Relaxed structures: Pm-3m LaZn(100) on P63/mmc Ru(10-10)

5 cells of LaZn(100) on 6 of Ru(10-10), with [02-1] along [1-210]; the film is strained by +2.1% and −3.1% in the plane and +0.7% along its normal. The learned potential PET-MAD placed the film on the substrate, for up to three pairs of terminations. DFT then relaxed up to 6 Å on each side of the interface, with the rest of the substrate held and the rest of the film rigid, and the same atoms of each slab alone.

The interface (20 La, 60 Ru and 20 Zn atoms), relaxed in r2SCAN+rVV10:
100
Lattice="8.0975 0 0 0 8.5338 0 0 0 38.4" pbc="T T F"
Ru 0.001 3.196 7.222
Ru 2.7 3.196 7.222
Ru 5.399 3.196 7.222
Ru 0.001 7.463 7.222
Ru 2.7 7.463 7.222
Ru 5.399 7.463 7.222
Ru 1.352 1.063 7.884
Ru 4.051 1.063 7.884
Ru 6.75 1.063 7.884
Ru 1.352 5.33 7.884
Ru 4.051 5.33 7.884
Ru 6.75 5.33 7.884
Ru 1.349 3.199 9.408
Ru 4.048 3.199 9.408
Ru 6.747 3.199 9.408
Ru 1.349 7.466 9.408
Ru 4.048 7.466 9.408
Ru 6.747 7.466 9.408
Ru 0 1.065 10.177
Ru 2.699 1.065 10.177
Ru 5.398 1.065 10.177
Ru 0 5.332 10.177
Ru 2.699 5.332 10.177
Ru 5.398 5.332 10.177
Ru 2.698 3.2 11.762
Ru 5.397 3.2 11.762
Ru 8.097 3.2 11.762
Ru 2.698 7.466 11.762
Ru 5.397 7.466 11.762
Ru 8.097 7.466 11.762
Ru 1.351 1.071 12.529
Ru 4.047 1.064 12.529
Ru 6.748 1.067 12.53
Ru 1.348 5.33 12.529
Ru 4.049 5.328 12.53
Ru 6.75 5.329 12.531
Ru 1.349 3.198 14.102
Ru 4.042 3.18 14.107
Ru 6.744 3.196 14.098
Ru 1.362 7.48 14.087
Ru 4.052 7.458 14.102
Ru 6.745 7.469 14.086
Ru 0.002 1.071 14.85
Ru 8.091 5.321 14.847
Ru 2.7 1.077 14.886
Ru 5.398 1.074 14.868
Ru 2.695 5.327 14.856
Ru 5.404 5.332 14.853
Ru 0.034 7.461 16.297
Ru 0.011 3.18 16.371
Ru 2.69 3.175 16.434
Ru 5.387 3.198 16.396
Ru 2.71 7.501 16.37
Ru 5.412 7.48 16.378
Ru 6.737 1.052 17.126
Ru 4.019 5.311 17.091
Ru 1.37 5.402 17.12
Ru 1.313 1.03 17.241
Ru 4.086 1.011 17.214
Ru 6.732 5.328 17.215
Zn 6.811 3.079 18.585
Zn 1.245 3.463 18.666
Zn 7.536 7.731 18.662
Zn 5.216 6.67 18.826
Zn 2.732 1.399 19.252
La 2.269 6.948 19.42
La 4.127 3.935 19.509
La 5.413 0.634 20.254
La 7.385 5.332 20.474
La 0.256 1.554 20.666
Zn 1.789 4.21 21.759
Zn 3.061 1.642 21.895
Zn 4.64 6.179 21.893
Zn 5.941 3.023 22.103
Zn 7.703 7.747 22.281
La 5.363 0.293 24.001
La 0.504 2 24.001
La 3.744 3.707 24.001
La 6.983 5.414 24.001
La 2.124 7.12 24.001
Zn 2.934 1.147 25.883
Zn 6.173 2.854 25.883
Zn 1.314 4.56 25.883
Zn 4.553 6.267 25.883
Zn 7.792 7.974 25.883
La 5.362 0.293 27.694
La 0.504 2 27.694
La 3.743 3.706 27.694
La 6.982 5.413 27.694
La 2.123 7.12 27.694
Zn 2.936 1.143 29.637
Zn 6.175 2.849 29.637
Zn 1.317 4.556 29.637
Zn 4.556 6.263 29.637
Zn 7.795 7.97 29.637
La 5.362 0.283 31.317
La 0.504 1.99 31.317
La 3.743 3.697 31.317
La 6.982 5.404 31.317
La 2.123 7.11 31.317

The strained slab of Pm-3m LaZn(100) alone (20 La and 20 Zn atoms), relaxed in r2SCAN+rVV10:
40
Lattice="8.0975 0 0 0 8.5338 0 0 0 25.92" pbc="T T F"
Zn 4.618 6.216 6.34
Zn 2.494 1.193 6.588
Zn 6.738 2.664 6.585
Zn 1.222 3.907 6.565
Zn 8.006 8.491 6.571
La 5.299 0.225 8.165
La 3.933 3.652 8.153
La 7.063 5.482 8.191
La 2.167 6.914 8.19
La 0.568 1.935 8.668
Zn 4.616 6.202 10.127
Zn 3.114 1.101 10.226
Zn 6.117 2.784 10.224
Zn 1.424 4.606 10.208
Zn 7.804 7.797 10.206
La 5.425 0.232 12.096
La 0.566 1.939 12.096
La 3.805 3.646 12.096
La 7.044 5.352 12.096
La 2.186 7.059 12.096
Zn 2.996 1.085 13.977
Zn 6.235 2.792 13.977
Zn 1.376 4.499 13.977
Zn 4.615 6.206 13.977
Zn 7.854 7.912 13.977
La 5.424 0.231 15.789
La 0.566 1.938 15.789
La 3.805 3.645 15.789
La 7.044 5.352 15.789
La 2.185 7.058 15.789
Zn 2.998 1.081 17.732
Zn 6.237 2.788 17.732
Zn 1.379 4.495 17.732
Zn 4.617 6.201 17.732
Zn 7.856 7.908 17.732
La 5.424 0.222 19.412
La 0.566 1.929 19.412
La 3.805 3.635 19.412
La 7.044 5.342 19.412
La 2.185 7.049 19.412

The interface (20 La, 60 Ru and 20 Zn atoms), relaxed in r2SCAN+rVV10:
100
Lattice="8.0975 0 0 0 8.5338 0 0 0 38.4" pbc="T T F"
Ru 0.001 3.196 6.725
Ru 2.7 3.196 6.725
Ru 5.399 3.196 6.725
Ru 0.001 7.463 6.725
Ru 2.7 7.463 6.725
Ru 5.399 7.463 6.725
Ru 1.352 1.063 7.387
Ru 4.051 1.063 7.387
Ru 6.75 1.063 7.387
Ru 1.352 5.33 7.387
Ru 4.051 5.33 7.387
Ru 6.75 5.33 7.387
Ru 1.349 3.199 8.91
Ru 4.048 3.199 8.91
Ru 6.747 3.199 8.91
Ru 1.349 7.466 8.91
Ru 4.048 7.466 8.91
Ru 6.747 7.466 8.91
Ru 0 1.065 9.68
Ru 2.699 1.065 9.68
Ru 5.398 1.065 9.68
Ru 0 5.332 9.68
Ru 2.699 5.332 9.68
Ru 5.398 5.332 9.68
Ru 2.698 3.2 11.264
Ru 5.397 3.2 11.264
Ru 8.097 3.2 11.264
Ru 2.698 7.466 11.264
Ru 5.397 7.466 11.264
Ru 8.097 7.466 11.264
Ru 1.349 1.066 12.024
Ru 4.047 1.063 12.033
Ru 6.749 1.069 12.034
Ru 1.35 5.333 12.037
Ru 4.05 5.334 12.028
Ru 6.746 5.332 12.027
Ru 1.35 3.199 13.586
Ru 4.051 3.208 13.589
Ru 6.737 3.19 13.605
Ru 1.349 7.467 13.586
Ru 4.06 7.478 13.605
Ru 6.746 7.457 13.589
Ru 5.4 1.067 14.34
Ru 0 1.079 14.353
Ru 2.698 1.054 14.352
Ru 2.705 5.344 14.352
Ru 5.398 5.333 14.353
Ru 8.092 5.323 14.352
Ru 0.043 3.199 15.896
Ru 2.709 3.199 15.859
Ru 5.382 3.226 15.924
Ru 5.416 7.441 15.924
Ru 2.658 7.467 15.897
Ru 8.09 7.468 15.86
Ru 6.748 1.041 16.641
Ru 4.05 1.091 16.634
Ru 1.35 5.333 16.634
Ru 1.351 1.067 16.68
Ru 6.774 5.268 16.675
Ru 4.026 5.399 16.677
La 2.369 3.377 18.605
La 0.34 7.291 18.607
La 6.952 2.254 18.778
La 3.857 8.415 18.774
La 5.408 5.332 18.979
Zn 1.355 1.072 20.733
Zn 8.082 4.628 20.748
Zn 2.731 6.034 20.744
Zn 4.539 2.583 20.861
Zn 6.267 8.084 20.862
La 5.405 5.334 22.487
La 3.747 0.102 22.564
La 7.056 2.027 22.567
La 2.185 3.578 22.609
La 0.525 7.09 22.606
Zn 1.355 1.068 24.414
Zn 4.594 2.775 24.414
Zn 7.833 4.482 24.414
Zn 2.975 6.189 24.414
Zn 6.214 7.895 24.414
La 3.784 0.215 26.295
La 7.023 1.922 26.295
La 2.165 3.628 26.295
La 5.404 5.335 26.295
La 0.545 7.042 26.295
Zn 1.362 1.072 28.172
Zn 4.601 2.778 28.172
Zn 7.84 4.485 28.172
Zn 2.982 6.192 28.172
Zn 6.221 7.899 28.172
La 3.787 0.207 30.046
La 7.026 1.914 30.046
La 2.168 3.621 30.046
La 5.407 5.327 30.046
La 0.548 7.034 30.046
Zn 1.361 1.063 31.732
Zn 4.6 2.769 31.732
Zn 7.839 4.476 31.732
Zn 2.981 6.183 31.732
Zn 6.22 7.89 31.732

The strained slab of Pm-3m LaZn(100) alone (20 La and 20 Zn atoms), relaxed in r2SCAN+rVV10:
40
Lattice="8.0975 0 0 0 8.5338 0 0 0 25.92" pbc="T T F"
La 3.789 0.215 6.639
La 7.03 1.92 6.634
La 2.17 3.631 6.633
La 5.41 5.336 6.636
La 0.55 7.042 6.641
Zn 1.361 1.073 8.278
Zn 4.6 2.776 8.275
Zn 7.839 4.478 8.277
Zn 2.982 6.186 8.278
Zn 6.218 7.896 8.278
La 3.791 0.215 10.159
La 7.029 1.922 10.159
La 2.172 3.629 10.158
La 5.411 5.336 10.158
La 0.553 7.043 10.157
Zn 1.361 1.07 12.008
Zn 4.6 2.776 12.008
Zn 7.839 4.483 12.008
Zn 2.98 6.19 12.008
Zn 6.219 7.897 12.008
La 3.79 0.216 13.889
La 7.029 1.923 13.889
La 2.17 3.63 13.889
La 5.409 5.337 13.889
La 0.551 7.043 13.889
Zn 1.368 1.073 15.766
Zn 4.607 2.78 15.766
Zn 7.846 4.486 15.766
Zn 2.987 6.193 15.766
Zn 6.226 7.9 15.766
La 3.793 0.208 17.639
La 7.032 1.915 17.639
La 2.173 3.622 17.639
La 5.412 5.329 17.639
La 0.554 7.035 17.639
Zn 1.367 1.064 19.326
Zn 4.606 2.771 19.326
Zn 7.845 4.477 19.326
Zn 2.986 6.184 19.326
Zn 6.225 7.891 19.326
